Relaxed structures: AcLuSe3

In AcLuSe3, every Se atom was replaced by S or Te. Each began in the structure of AcLuSe3, and the atoms and the lattice relaxed within its symmetry.

AcLuSe3 (Cmcm), relaxed in PBEsol (our DFT code):
{"group": "Cmcm", "cell": {"a": 4.111, "b": 13.027, "c": 10.058}, "sites": [["Ac", "4c", 0, 0.2531, 0.75], ["Lu", "4a", 0, 0, 0], ["Se", "4c", 0, 0.0744, 0.25], ["Se", "8f", 0, 0.3593, 0.0563]]}

AcLuSe3 (Cmcm), relaxed in r2SCAN (our DFT code):
{"group": "Cmcm", "cell": {"a": 4.159, "b": 13.283, "c": 10.142}, "sites": [["Ac", "4c", 0, 0.2538, 0.75], ["Lu", "4a", 0, 0, 0], ["Se", "4c", 0, 0.0757, 0.25], ["Se", "8f", 0, 0.361, 0.057]]}

AcLuSe3 (Cmcm), relaxed in r2SCAN+rVV10 (our DFT code):
{"group": "Cmcm", "cell": {"a": 4.141, "b": 13.175, "c": 10.114}, "sites": [["Ac", "4c", 0, 0.2536, 0.75], ["Lu", "4a", 0, 0, 0], ["Se", "4c", 0, 0.0746, 0.25], ["Se", "8f", 0, 0.3604, 0.0568]]}

AcLuSe3 (Cmcm), relaxed in OFR2 (VASP):
{"group": "Cmcm", "cell": {"a": 4.115, "b": 13.093, "c": 10.052}, "sites": [["Ac", "4c", 0, 0.2532, 0.75], ["Lu", "4a", 0, 0, 0], ["Se", "4c", 0, 0.0753, 0.25], ["Se", "8f", 0, 0.3598, 0.0567]]}

AcLuSe3 (Cmcm), relaxed in HISS (our DFT code):
{"group": "Cmcm", "cell": {"a": 4.156, "b": 13.302, "c": 10.11}, "sites": [["Ac", "4c", 0, 0.2537, 0.75], ["Lu", "4a", 0, 0, 0], ["Se", "4c", 0, 0.0771, 0.25], ["Se", "8f", 0, 0.3604, 0.0568]]}

AcLuS3 (Cmcm), relaxed in PBEsol (our DFT code):
{"group": "Cmcm", "cell": {"a": 3.958, "b": 12.558, "c": 9.599}, "sites": [["Ac", "4c", 0, 0.2544, 0.75], ["Lu", "4a", 0, 0, 0], ["S", "4c", 0, 0.0747, 0.25], ["S", "8f", 0, 0.361, 0.0569]]}

AcLuS3 (Cmcm), relaxed in r2SCAN (our DFT code):
{"group": "Cmcm", "cell": {"a": 4.005, "b": 12.779, "c": 9.691}, "sites": [["Ac", "4c", 0, 0.255, 0.75], ["Lu", "4a", 0, 0, 0], ["S", "4c", 0, 0.0756, 0.25], ["S", "8f", 0, 0.3624, 0.0572]]}

AcLuS3 (Cmcm), relaxed in r2SCAN+rVV10 (our DFT code):
{"group": "Cmcm", "cell": {"a": 3.989, "b": 12.687, "c": 9.67}, "sites": [["Ac", "4c", 0, 0.2547, 0.75], ["Lu", "4a", 0, 0, 0], ["S", "4c", 0, 0.0745, 0.25], ["S", "8f", 0, 0.3619, 0.057]]}

AcLuS3 (Cmcm), relaxed in OFR2 (VASP):
{"group": "Cmcm", "cell": {"a": 3.965, "b": 12.616, "c": 9.613}, "sites": [["Ac", "4c", 0, 0.2545, 0.75], ["Lu", "4a", 0, 0, 0], ["S", "4c", 0, 0.0753, 0.25], ["S", "8f", 0, 0.3613, 0.0571]]}

AcLuS3 (Cmcm), relaxed in HISS (our DFT code):
{"group": "Cmcm", "cell": {"a": 4.0, "b": 12.8, "c": 9.653}, "sites": [["Ac", "4c", 0, 0.2548, 0.75], ["Lu", "4a", 0, 0, 0], ["S", "4c", 0, 0.0772, 0.25], ["S", "8f", 0, 0.3618, 0.0572]]}

AcLuTe3 (Cmcm), relaxed in PBEsol (our DFT code):
{"group": "Cmcm", "cell": {"a": 4.374, "b": 13.916, "c": 10.821}, "sites": [["Ac", "4c", 0, 0.2502, 0.75], ["Lu", "4a", 0, 0, 0], ["Te", "4c", 0, 0.075, 0.25], ["Te", "8f", 0, 0.357, 0.0542]]}

AcLuTe3 (Cmcm), relaxed in r2SCAN (our DFT code):
{"group": "Cmcm", "cell": {"a": 4.438, "b": 14.247, "c": 10.936}, "sites": [["Ac", "4c", 0, 0.2515, 0.75], ["Lu", "4a", 0, 0, 0], ["Te", "4c", 0, 0.0766, 0.25], ["Te", "8f", 0, 0.3592, 0.0557]]}

AcLuTe3 (Cmcm), relaxed in r2SCAN+rVV10 (our DFT code):
{"group": "Cmcm", "cell": {"a": 4.415, "b": 14.12, "c": 10.895}, "sites": [["Ac", "4c", 0, 0.2512, 0.75], ["Lu", "4a", 0, 0, 0], ["Te", "4c", 0, 0.0754, 0.25], ["Te", "8f", 0, 0.3586, 0.0554]]}

AcLuTe3 (Cmcm), relaxed in OFR2 (VASP):
{"group": "Cmcm", "cell": {"a": 4.384, "b": 14.024, "c": 10.82}, "sites": [["Ac", "4c", 0, 0.2508, 0.75], ["Lu", "4a", 0, 0, 0], ["Te", "4c", 0, 0.0761, 0.25], ["Te", "8f", 0, 0.3579, 0.055]]}

AcLuTe3 (Cmcm), relaxed in HISS (our DFT code):
{"group": "Cmcm", "cell": {"a": 4.431, "b": 14.255, "c": 10.895}, "sites": [["Ac", "4c", 0, 0.2512, 0.75], ["Lu", "4a", 0, 0, 0], ["Te", "4c", 0, 0.0779, 0.25], ["Te", "8f", 0, 0.3583, 0.055]]}

AcLuS3 (Cmcm), held on the lattice of AcLuSe3, relaxed in HSE06 (our DFT code):
{"group": "Cmcm", "cell": {"a": 4.159, "b": 13.295, "c": 10.132}, "sites": [["Ac", "4c", 0, 0.2569, 0.75], ["Lu", "4a", 0, 0, 0], ["S", "4c", 0, 0.0819, 0.25], ["S", "8f", 0, 0.3649, 0.0582]]}

AcLuS3 (Cmcm), held on the lattice of AcLuSe3, relaxed in PBEsol (our DFT code):
{"group": "Cmcm", "cell": {"a": 4.111, "b": 13.027, "c": 10.058}, "sites": [["Ac", "4c", 0, 0.2558, 0.75], ["Lu", "4a", 0, 0, 0], ["S", "4c", 0, 0.0793, 0.25], ["S", "8f", 0, 0.3641, 0.058]]}

AcLuS3 (Cmcm), held on the lattice of AcLuSe3, relaxed in r2SCAN (our DFT code):
{"group": "Cmcm", "cell": {"a": 4.159, "b": 13.283, "c": 10.142}, "sites": [["Ac", "4c", 0, 0.2571, 0.75], ["Lu", "4a", 0, 0, 0], ["S", "4c", 0, 0.0802, 0.25], ["S", "8f", 0, 0.3655, 0.0579]]}

AcLuS3 (Cmcm), held on the lattice of AcLuSe3, relaxed in r2SCAN+rVV10 (our DFT code):
{"group": "Cmcm", "cell": {"a": 4.141, "b": 13.175, "c": 10.115}, "sites": [["Ac", "4c", 0, 0.2564, 0.75], ["Lu", "4a", 0, 0, 0], ["S", "4c", 0, 0.079, 0.25], ["S", "8f", 0, 0.3648, 0.0579]]}

AcLuS3 (Cmcm), held on the lattice of AcLuSe3, relaxed in OFR2 (VASP):
{"group": "Cmcm", "cell": {"a": 4.115, "b": 13.092, "c": 10.053}, "sites": [["Ac", "4c", 0, 0.2561, 0.75], ["Lu", "4a", 0, 0, 0], ["S", "4c", 0, 0.0798, 0.25], ["S", "8f", 0, 0.3644, 0.0581]]}

AcLuS3 (Cmcm), held on the lattice of AcLuSe3, relaxed in HISS (our DFT code):
{"group": "Cmcm", "cell": {"a": 4.156, "b": 13.302, "c": 10.11}, "sites": [["Ac", "4c", 0, 0.2571, 0.75], ["Lu", "4a", 0, 0, 0], ["S", "4c", 0, 0.0817, 0.25], ["S", "8f", 0, 0.365, 0.0578]]}
